Relaxed surfaces of CoP (Pnma)

Miller indices refer to the conventional cell with roughly a = 5.1 Å, b = 3.3 Å, c = 5.6 Å. A slab's termination, or an adsorbate's site, needn't be the most stable one. Unless it was free, the lattice is the bulk crystal's, which may come from another functional.

A (011) slab with CO added as an adsorbate (CCo12OP12), relaxed in RPBE with the first 14 atoms held:
26
Lattice="5.0994 0 0 0 6.4769 0 0 0 21.5668" pbc="T T F"
P 3.492 0.726 5.801
P 4.157 3.964 5.801
Co 5.071 2.054 6.739
Co 2.578 5.292 6.739
Co 2.618 2.631 6.919
Co 5.031 5.869 6.919
P 1.613 0.722 7.489
P 0.937 3.96 7.489
P 4.079 2.402 8.636
P 3.57 5.641 8.636
Co 5.07 0.566 9.479
Co 2.579 3.804 9.479
Co 2.52 1.004 9.588
Co 0.029 4.242 9.588
P 1.549 5.635 10.401
P 0.999 2.397 10.49
P 3.552 4.062 11.529
P 4.2 0.85 11.57
Co 2.486 2.169 12.132
Co 0.113 5.404 12.11
Co 2.586 5.981 12.267
Co 0.006 2.713 12.611
P 1.718 4.108 13.24
P 1.038 0.701 13.312
C 4.497 2.765 14.314
O 4.204 2.779 15.431
